Relaxed structures: Fm-3m KBr(100) on P42/mnm SnO2(100)

2 cells of KBr(100) on 3 of SnO2(100), with [011] along [010]; the film is strained by +3.9% and +2.7% in the plane and −0.6% along its normal. The learned potential PET-MAD placed the film on the substrate, for up to three pairs of terminations. DFT then relaxed up to 6 Å on each side of the interface, with the rest of the substrate held and the rest of the film rigid, and the same atoms of each slab alone.

The interface (12 Br, 12 K, 48 O and 24 Sn atoms), relaxed in r2SCAN+rVV10:
96
Lattice="0 4.7519 0 -9.6145 0 0 0 0 51.2" pbc="T T F"
O -6.41 1.725 6.889
O -3.206 1.725 6.889
O -0.001 1.725 6.889
Sn -8.013 2.321 7.923
Sn -4.808 2.321 7.923
Sn -1.603 2.321 7.923
O -6.41 3.425 8.783
O -3.205 3.425 8.783
O 0 3.425 8.783
O -8.013 0.973 9.44
O -4.809 0.973 9.44
O -1.604 0.973 9.44
Sn -6.411 0.005 10.325
Sn -3.206 0.005 10.325
Sn -0.001 0.005 10.325
O -8.013 3.822 11.233
O -4.809 3.822 11.233
O -1.604 3.822 11.233
O -6.41 1.451 11.784
O -3.205 1.451 11.784
O 0 1.451 11.784
Sn -8.012 2.376 12.697
Sn -4.807 2.376 12.697
Sn -1.602 2.376 12.697
O -6.41 3.3 13.621
O -3.205 3.3 13.621
O 0 3.3 13.621
O -8.012 0.923 14.15
O -4.807 0.923 14.15
O -1.602 0.923 14.15
Sn -6.41 0 15.073
Sn -3.205 0 15.073
Sn 0 0 15.073
O -8.012 3.828 15.997
O -4.807 3.828 15.997
O -1.602 3.828 15.997
O -6.41 1.452 16.526
O -3.205 1.452 16.526
O 0 1.452 16.526
Sn -8.012 2.376 17.449
Sn -4.807 2.376 17.449
Sn -1.602 2.376 17.449
O -6.41 3.3 18.373
O -3.205 3.3 18.373
O 0 3.3 18.373
O -8.012 0.923 18.901
O -4.807 0.923 18.901
O -1.602 0.923 18.901
Sn -6.41 0 19.825
Sn -3.205 0 19.825
Sn 0 0 19.825
O -8.017 3.815 20.737
O -4.811 3.812 20.704
O -1.596 3.814 20.727
O -9.611 1.446 21.309
O -6.436 1.428 21.3
O -3.19 1.417 21.302
Sn -4.818 2.366 22.141
Sn -8.033 2.398 22.242
Sn -1.581 2.396 22.215
O -6.393 3.367 23.032
O -3.227 3.362 22.986
O -0.006 3.393 23.132
O -4.82 1.075 23.718
O -8.014 1.065 23.804
O -1.603 1.069 23.772
Sn -6.399 4.693 24.546
Sn -3.22 4.705 24.462
Sn -0.02 4.724 24.746
O -7.947 3.936 25.546
O -1.722 3.918 25.509
O -4.777 4.015 25.531
Br -0.195 1.358 27.218
K -3.062 3.545 27.768
K -7.502 3.604 28.026
Br -5.308 1.268 28.095
K -0.473 1.252 31.144
Br -2.813 3.625 31.122
K -5.266 1.254 31.229
Br -7.746 3.633 31.231
Br -5.28 1.258 34.435
Br -0.473 1.258 34.435
K -7.684 3.634 34.435
K -2.877 3.634 34.435
K -5.28 1.258 37.688
K -0.473 1.258 37.688
Br -7.684 3.634 37.688
Br -2.877 3.634 37.688
Br -5.293 1.251 40.941
Br -0.485 1.251 40.941
K -7.671 3.643 40.948
K -2.863 3.643 40.948
K -5.279 1.256 44.188
K -0.472 1.256 44.188
Br -7.683 3.628 44.191
Br -2.875 3.628 44.191

The strained slab of Fm-3m KBr(100) alone (12 Br and 12 K atoms), relaxed in r2SCAN+rVV10:
24
Lattice="0 4.7519 0 -9.6145 0 0 0 0 30.24" pbc="T T F"
Br -5.301 1.273 6.983
Br -0.494 1.273 6.983
K -7.704 3.648 7.003
K -2.897 3.648 7.003
K -5.301 1.272 10.239
K -0.493 1.272 10.239
Br -7.705 3.648 10.25
Br -2.898 3.648 10.25
Br -5.301 1.272 13.5
Br -0.494 1.272 13.5
K -7.705 3.647 13.5
K -2.897 3.647 13.5
K -5.301 1.272 16.754
K -0.494 1.272 16.754
Br -7.705 3.647 16.754
Br -2.897 3.647 16.754
Br -5.314 1.265 20.007
Br -0.506 1.265 20.007
K -7.692 3.657 20.014
K -2.884 3.657 20.014
K -5.3 1.27 23.254
K -0.493 1.27 23.254
Br -7.704 3.642 23.257
Br -2.896 3.642 23.257
